Relaxed surfaces of Rb2Ni9In2Sn5 (P-3m1)

Miller indices refer to the conventional cell with roughly a = 5.2 Å, c = 15.1 Å. A slab's termination, or an adsorbate's site, needn't be the most stable one. Unless it was free, the lattice is the bulk crystal's, which may come from another functional.

A (0001) slab (2 In, 9 Ni, 2 Rb and 5 Sn atoms, net moment 0.8 μB), relaxed in r2SCAN+rVV10:
18
Lattice="5.2558 0 0 -2.6279 4.5516 0 0 0 28.3665" pbc="T T F"
Rb 0 3.034 7.786
Sn 2.628 1.517 9.928
Sn 0 0 10.012
In 0 3.034 11.994
Ni 1.354 0.782 12.088
Ni 3.902 0.782 12.088
Ni 2.628 2.988 12.088
Sn 0 0 14.183
Ni 2.628 0 14.183
Ni -1.314 2.276 14.183
Ni 1.314 2.276 14.183
Ni 0 1.564 16.279
Ni -1.274 3.77 16.279
Ni 1.274 3.77 16.279
In 2.628 1.517 16.373
Sn 0 0 18.354
Sn 0 3.034 18.439
Rb 2.628 1.517 20.58

A (10-13) slab (8 In, 36 Ni, 8 Rb and 20 Sn atoms, net moment 7.5 μB), relaxed in r2SCAN+rVV10 with the first 45 atoms held:
72
Lattice="5.2558 0 0 2.6279 19.8765 0 0 0 33.8619" pbc="T T F"
Sn 2.628 15.84 12.412
Ni 3.981 17.883 13.269
Ni 6.53 17.883 13.269
Ni 1.314 0.558 13.623
Ni 3.942 0.558 13.623
Ni 1.274 3.108 13.978
Ni 3.981 3.108 13.978
Sn 2.628 13.7 14.565
Sn 2.628 5.152 14.835
In 5.256 16.24 14.878
Ni 2.628 16.273 14.972
Rb 5.256 7.693 15.149
Sn 2.628 18.871 15.277
Ni 5.256 18.871 15.277
Rb 2.628 10.172 15.405
Ni 5.256 1.592 15.582
In 2.628 1.625 15.676
Sn 5.256 12.713 15.719
Sn 5.256 4.164 15.989
Ni 3.902 14.756 16.576
Ni 6.609 14.756 16.576
Ni 3.942 17.307 16.931
Ni 6.57 17.307 16.931
Ni 3.981 19.858 17.286
Ni 6.53 19.858 17.286
Sn 5.256 10.573 17.873
Sn 5.256 2.025 18.143
In 2.628 13.113 18.186
Ni 5.256 13.146 18.279
Rb 2.628 4.566 18.457
Ni 2.628 15.744 18.585
Sn 5.256 15.744 18.585
Rb 5.256 7.045 18.713
Ni 5.256 18.341 18.89
Sn 2.628 9.586 19.027
In 2.628 18.374 18.984
Sn 2.628 1.038 19.297
Ni 3.981 11.63 19.884
Ni 6.53 11.63 19.884
Ni 3.942 14.18 20.239
Ni 6.57 14.18 20.239
Ni 3.902 16.731 20.593
Ni 6.609 16.731 20.593
In 5.256 9.986 21.493
Sn 5.256 18.775 21.45
Sn 5.256 1.074 8.133
Rb 2.628 16.876 8.501
Sn 5.256 19.406 8.935
Ni 1.254 1.184 10.288
Ni 4.002 1.184 10.288
Sn 5.256 16.994 11.137
In 2.628 19.265 11.579
Ni 5.256 19.475 11.737
Sn 2.628 2.38 12.004
Rb 5.256 13.321 11.969
Ni 5.256 2.029 12.2
Ni 2.628 10.148 21.52
Sn 2.628 12.695 21.819
Ni 5.256 12.685 21.82
Rb 5.256 1.53 21.859
Ni 2.628 15.245 22.224
In 5.256 15.302 22.314
Sn 2.628 17.765 22.673
Ni 3.958 11.171 23.36
Ni 6.553 11.171 23.36
Ni 3.97 13.617 23.86
Ni 6.541 13.617 23.86
Sn 2.628 15.544 24.891
Ni 5.256 11.968 25.177
Rb 5.256 18.025 25.34
In 2.628 11.879 25.501
Sn 5.256 14.27 26.08
